Relaxed point defects in Cd4BH4I7 (P3m1)

Each is one defect in a periodic cell, named by the atoms that it adds and removes. Nearby atoms may have rearranged, and its site needn't be the most stable one. Unless it was free, the lattice is the bulk crystal's, which may come from another functional.

Na in place of one Cd atom (B3Cd11H12I21Na, charge -1), relaxed in r2SCAN+rVV10:
48
Lattice="8.5247 0 -6.7754 -4.2624 7.3826 -6.7754 4.2624 7.3826 6.7754" pbc="T T T"
H 4.269 7.402 -13.435
B 4.273 7.387 -12.222
H 3.272 6.828 -11.78
H 5.248 6.782 -11.783
H 4.308 8.521 -11.765
I 4.178 4.88 -8.598
I 6.395 8.71 -8.599
I 2.135 8.596 -8.505
Cd 4.293 2.512 -6.866
Cd 8.495 2.508 -6.797
Cd 2.211 6.149 -6.792
Cd -2.134 6.163 -6.788
Na 6.356 6.179 -6.787
Cd 4.307 9.777 -6.812
H 4.362 7.32 -6.62
B 4.24 7.396 -5.41
I 6.377 3.592 -5.089
I 2.14 3.662 -5.119
I -0.003 7.393 -5.11
I 8.608 7.451 -5.103
I 2.122 11.081 -5.129
I 6.387 11.071 -5.117
H 3.189 6.871 -5.033
H 4.149 8.568 -5.042
H 5.173 6.868 -4.847
I 0.061 4.89 -1.78
I 4.273 4.922 -1.762
I 2.164 8.619 -1.79
I 6.382 8.597 -1.763
I 10.677 8.594 -1.765
I 2.139 1.221 -1.745
I 8.522 4.928 -1.747
I 0.015 12.321 -1.747
I 4.255 12.316 -1.729
Cd 4.262 2.466 -0.057
Cd -0.025 9.793 -0.085
Cd 2.086 6.161 -0.04
Cd 6.385 6.157 -0.038
Cd 10.663 6.157 -0.023
Cd 4.263 9.833 -0.031
H 4.241 7.371 0.111
B 4.264 7.375 1.325
I 2.159 3.703 1.657
I 8.514 7.392 1.651
I 2.124 11.073 1.651
H 3.301 6.784 1.789
H 5.28 6.833 1.754
H 4.254 8.523 1.766

Na in place of one Cd atom (B3Cd11H12I21Na, charge +1), loosely relaxed in r2SCAN+rVV10:
48
Lattice="8.5247 0 -6.7754 -4.2624 7.3826 -6.7754 4.2624 7.3826 6.7754" pbc="T T T"
B 4.333 7.476 -12.135
H 3.317 6.84 -11.852
H 5.305 6.808 -11.778
H 4.337 8.499 -11.478
I 4.081 4.843 -8.468
I 6.349 8.745 -8.483
I 2.661 8.371 -7.891
Na 6.609 5.862 -7.094
Cd 4.446 10.628 -6.936
Cd 1.757 5.463 -6.769
Cd 8.517 2.485 -6.655
Cd -2.143 6.153 -6.729
H 5.001 7.942 -6.662
H 8.643 0.296 -6.567
Cd -0.037 9.853 -6.568
H 5.001 7.58 -5.888
B 3.631 7.721 -5.932
H 3.467 6.57 -5.659
I 8.449 7.409 -5.127
H 3.498 8.552 -5.093
I 2.154 11.179 -5.066
I 2.129 3.34 -4.972
I 6.351 3.568 -5.009
I 0.128 7.221 -5.016
I 6.424 11.105 -5.018
I 8.538 5.271 -1.98
I 0.31 4.688 -1.795
I 2.087 8.528 -1.766
I 10.738 8.677 -1.794
I 4.067 12.133 -1.835
I 2.43 1.136 -1.654
I 4.363 4.798 -1.675
I 6.298 8.605 -1.731
I -0.017 12.37 -1.674
Cd 10.735 6.309 -0.054
Cd 8.598 9.78 -0.059
Cd 6.3 6.246 -0.003
Cd 4.13 9.671 0.027
Cd 0.021 9.814 -0.026
Cd 2.07 6.1 0.069
H 4.112 7.283 0.19
B 4.148 7.309 1.411
I 8.566 7.305 1.658
I 2.116 11.076 1.71
I 2.135 3.645 1.822
H 5.211 6.853 1.826
H 4.037 8.452 1.839
H 3.235 6.655 1.897

Na in place of one Cd atom (B3Cd11H12I21Na, atomic moments summing to 0.7 μB), relaxed in r2SCAN+rVV10:
48
Lattice="8.5247 0 -6.7754 -4.2624 7.3826 -6.7754 4.2624 7.3826 6.7754" pbc="T T T"
H 4.263 7.413 -13.437
B 4.269 7.388 -12.221
H 3.264 6.836 -11.785
H 5.241 6.77 -11.793
H 4.319 8.517 -11.75
I 4.175 4.858 -8.59
I 6.398 8.731 -8.616
I 2.106 8.595 -8.515
Cd 8.508 2.453 -6.797
Cd 2.207 6.145 -6.778
Cd -2.138 6.17 -6.777
Na 6.339 6.199 -6.773
Cd 4.273 9.782 -6.83
H 4.364 7.323 -6.63
B 4.226 7.414 -5.42
I 6.398 3.599 -5.101
I 2.147 3.674 -5.102
I -0.009 7.391 -5.084
I 8.605 7.447 -5.101
H 4.131 8.592 -5.067
I 2.119 11.104 -5.133
I 6.371 11.084 -5.13
H 3.167 6.903 -5.048
H 5.146 6.892 -4.831
I 4.265 4.91 -1.768
I 8.516 4.934 -1.773
I 2.136 8.65 -1.784
I 6.365 8.604 -1.783
I 10.66 8.611 -1.778
I 2.143 1.226 -1.744
I 0.05 4.897 -1.749
I 0.017 12.329 -1.746
I 4.25 12.321 -1.715
Cd 6.38 6.175 -0.062
Cd -0.021 9.83 -0.066
Cd 8.532 9.865 -0.081
Cd 4.256 2.473 -0.032
Cd 2.116 6.186 -0.039
Cd 10.667 6.172 -0.041
Cd 4.269 9.832 -0.021
H 4.233 7.38 0.096
B 4.272 7.385 1.311
I 8.521 7.386 1.638
I 2.139 3.713 1.674
H 5.297 6.853 1.727
I 2.134 11.084 1.677
H 3.319 6.785 1.789
H 4.252 8.531 1.755
